RbInF2Cl2 (P4/mmm)

This crystal was derived from CsInF2Cl2 (P4/mmm; itself a constructed crystal) by replacing Cs by Rb.

We optimised the atoms and lattice with plane-wave HSE06 in VASP, keeping the symmetry. We then ran mBJ (VASP) on the result. For comparison we relaxed it with r2SCAN (VASP) and the machine-learned potential PET-MAD-S 1.6.

Computing times, on virtual CPUs of a shared Intel Xeon server
Method | k-points | One run
HSE06 (VASP) | 4×4×2 | 9.2 min on 2 CPUs
r2SCAN (VASP) | 6×6×3 | 2.7 min on 1 CPU
mBJ (VASP) | 6×6×3 | 3.6 min on 1 CPU
TM (VASP) | 6×6×3 | 6.1 min on 2 CPUs
RS-DDH (VASP) | 3×3×2 | 3.5 min on 1 CPU
HSE06+BSE (VASP) | 6×6×3 | 9.8 min on 16 CPUs
PET-MAD-S 1.6 | n/a | under 1 s on 1 CPU
One run is the wall time to compute the 6-atom cell from scratch, at fixed geometry with those k-points, plus any analysis of its bands, orbitals and charges, which differs between methods. One run of RS-DDH (VASP) leaves out the run for its permittivity. Semilocal runs correct the energies, forces and stresses of HSE06 (VASP) for a coarse k-mesh, and a single run's time leaves them out. The time of a method with +BSE in its name includes its semilocal bands and screening, but not the run whose gap it borrows.

Optical values are for the mean permittivity over polarisations, from direct transitions, broadened by 0.1 eV or more, and lack excitons, local fields and phonons. They have a k-mesh of their own (16×16×8), which can leave them a few per cent off. For HSE06 they come from its own bands, often on a coarser mesh. The onset of absorption is not the band gap. In tests on known crystals, it was typically 23% too low in PBEsol and 8% too low in r2SCAN, but 9% too high with the hybrid HSE06. In tests on transparent crystals, the index at 589 nm was typically 11% too high in PBEsol and 6% too high in r2SCAN, and 3 or 4% off with the hybrid HSE06. In tests on known crystals, the index and extinction at 193 nm were typically 0.1 off, and at times 0.6. A method whose gap is too narrow can find absorption in a crystal that is really transparent at that wavelength. The HSE06 k-mesh is coarse, which can put its gap about 0.05 eV off.

The crystal is tetragonal (P4/mmm). Its primitive cell in extended XYZ format, in Å:
6
Lattice="4.2215 0 0 0 4.2215 0 0 0 8.2952" pbc="T T T"
F 0 2.111 4.148
F 2.111 0 4.148
Cl 2.111 2.111 1.683
Cl 2.111 2.111 6.612
In 2.111 2.111 4.148
Rb 0 0 0

Rb has 8 Cl at 3.43 Å; In has 2 Cl at 2.46 and 4 F at 2.11 Å.

Property | HSE06 | r2SCAN | PET-MAD-S 1.6 | mBJ
Band gap (eV) | 4.87 | 4.06 | n/a | 5.79
Formation energy (eV/atom) | −2.181 | −2.336 | −2.357 | n/a
Volume per atom (Å³) | 24.64 | 24.37 | 24.20 | n/a
Onset of strong absorption (10 per μm), in eV | 6.32 | 5.57 | n/a | 7.17
Reflectance at 589 nm (%) | 4.8 | 5.6 | n/a | 3.7
Refractive index at 589 nm | 1.56 | 1.62 | n/a | 1.48
Extinction coefficient at 193 nm | 0.16 | 0.33 | n/a | 0.06
Bulk modulus (GPa) | n/a | n/a | 45 | n/a
Harmonic-mean electron mass (m_e) | n/a | 0.412 | n/a | n/a

In HSE06 the gap is indirect; the valence edge is mainly Cl p; the conduction edge is mainly In s. Excitons were added by the Bethe-Salpeter equation (HSE06+BSE, in VASP), on PBEsol bands moved rigidly to the gap of HSE06. In tests, such excitons' binding energies lay up to 35% above those of published calculations. The ions are held still. In a polar crystal their screening weakens the real binding, at times severalfold if it is well under 1 eV. The equation's k-mesh and limited bands can put its refractive index 5% off, or 10% near the absorption edge. HSE06's gap is often 1 to 3 eV too narrow in a wide-gap crystal, and about 1 eV in a thin film, which puts the excitons too low by as much, and an index up to 15% too high. In HSE06+BSE, the lowest direct exciton's binding energy is 0.98 eV, the lowest bright exciton's energy is 4.14 eV and the mean refractive index at 589 nm is 1.75. The binding energy counts from the smallest direct gap, and that exciton is dark or weak.

At 0 K, PBEsol in the program VASP finds no imaginary vibration at the zone centre, though PET-MAD-S 1.6 finds it unstable, with imaginary vibration in a supercell of 24 atoms (down to 59i cm⁻¹).